Relaxed structures: Fm-3m Li2Te(110) on P-4m2 CdZnTe2(100) [zincblende (110)]

1 cell of Li2Te(110) on 1 of CdZnTe2(100), with [1-10] along [010]; the film is strained by −1.6% and −3.4% in the plane and +1.3% along its normal. The learned potential PET-MAD placed the film on the substrate, for up to three pairs of terminations. DFT then relaxed up to 6 Å on each side of the interface, with the rest of the substrate held and the rest of the film rigid, and the same atoms of each slab alone.

The interface (5 Cd, 16 Li, 18 Te and 5 Zn atoms), relaxed in r2SCAN+rVV10:
44
Lattice="4.4305 0 0 0 6.3806 0 0 0 51.84" pbc="T T F"
Te 2.211 4.465 6.679
Cd 4.427 5.92 7.398
Te 4.428 1.747 9.044
Zn 2.213 3.23 8.985
Cd 0 0 11.248
Te 2.215 4.653 11.248
Te 0 1.727 13.464
Zn 2.215 3.19 13.464
Cd 0 0 15.679
Te 2.215 4.653 15.679
Te 0 1.727 17.894
Zn 2.215 3.19 17.894
Cd 0 0 20.109
Te 2.215 4.653 20.109
Te 0 1.726 22.322
Zn 2.215 3.185 22.313
Te 2.216 4.66 24.506
Cd 0.001 6.365 24.518
Zn 2.213 3.151 26.677
Te 4.428 1.672 26.769
Te 2.212 4.646 28.934
Li 4.426 6.288 28.869
Li 4.427 3.081 29.132
Te 4.425 1.392 31.294
Li 2.211 3.032 31.268
Li 2.21 6.17 31.295
Li 4.427 2.966 33.6
Te 2.209 4.587 33.599
Li 4.423 6.208 33.597
Te 4.425 1.397 35.92
Li 2.208 3.018 35.919
Li 2.212 6.156 35.922
Li 4.427 2.966 38.243
Te 2.209 4.587 38.242
Li 4.423 6.208 38.24
Te 4.425 1.397 40.563
Li 2.208 3.018 40.562
Li 2.212 6.156 40.565
Li 4.429 2.934 42.884
Te 2.212 4.587 42.888
Li 4.424 6.239 42.883
Li 2.216 2.848 45.021
Li 2.218 6.324 45.023
Te 0.002 1.396 45.211

The strained slab of Fm-3m Li2Te(110) alone (16 Li and 8 Te atoms), relaxed in r2SCAN+rVV10:
24
Lattice="4.4305 0 0 0 6.3806 0 0 0 30.24" pbc="T T F"
Te 2.216 4.588 6.99
Li 0 3.135 7.178
Li 4.429 6.04 7.18
Te 4.424 1.398 9.313
Li 2.209 3.05 9.319
Li 2.212 6.126 9.317
Li 4.424 2.966 11.639
Te 2.206 4.588 11.637
Li 4.42 6.209 11.636
Te 4.422 1.397 13.959
Li 2.205 3.018 13.958
Li 2.208 6.157 13.961
Li 4.424 2.966 16.282
Te 2.206 4.588 16.281
Li 4.42 6.209 16.279
Te 4.422 1.397 18.602
Li 2.205 3.018 18.601
Li 2.208 6.157 18.604
Li 4.426 2.934 20.923
Te 2.208 4.587 20.927
Li 4.421 6.24 20.922
Li 2.213 2.848 23.06
Li 2.215 6.325 23.062
Te 4.429 1.397 23.25

The interface (5 Cd, 16 Li, 18 Te and 5 Zn atoms), relaxed in r2SCAN+rVV10:
44
Lattice="4.4305 0 0 0 6.3806 0 0 0 51.84" pbc="T T F"
Te 4.429 1.645 6.569
Zn 2.212 2.778 7.357
Cd 0.002 0.088 8.912
Te 2.215 4.718 9.082
Te 0 1.727 11.237
Zn 2.215 3.19 11.237
Cd 0 0 13.453
Te 2.215 4.653 13.453
Te 0 1.727 15.668
Zn 2.215 3.19 15.668
Cd 0 0 17.883
Te 2.215 4.653 17.883
Te 0 1.727 20.098
Zn 2.215 3.19 20.098
Cd 4.424 0.01 22.319
Te 2.208 4.671 22.289
Te 4.418 1.744 24.522
Zn 2.203 3.198 24.484
Cd 4.414 6.309 26.64
Te 2.199 4.589 26.725
Li 2.187 2.962 28.974
Te 4.403 1.345 29.132
Li 2.188 6.12 29.167
Li 4.398 2.891 31.433
Te 2.183 4.483 31.386
Li 4.399 6.113 31.402
Te 4.396 1.297 33.715
Li 2.179 2.919 33.713
Li 2.183 6.057 33.716
Li 4.398 2.866 36.038
Te 2.181 4.488 36.036
Li 4.394 6.109 36.035
Te 4.396 1.297 38.358
Li 2.179 2.919 38.356
Li 2.183 6.057 38.359
Li 4.398 2.866 40.681
Te 2.181 4.488 40.679
Li 4.394 6.109 40.678
Te 4.398 1.297 43.004
Li 2.18 2.95 42.999
Li 2.185 6.025 43
Li 4.404 3.035 45.139
Li 4.402 5.939 45.137
Te 2.189 4.487 45.327
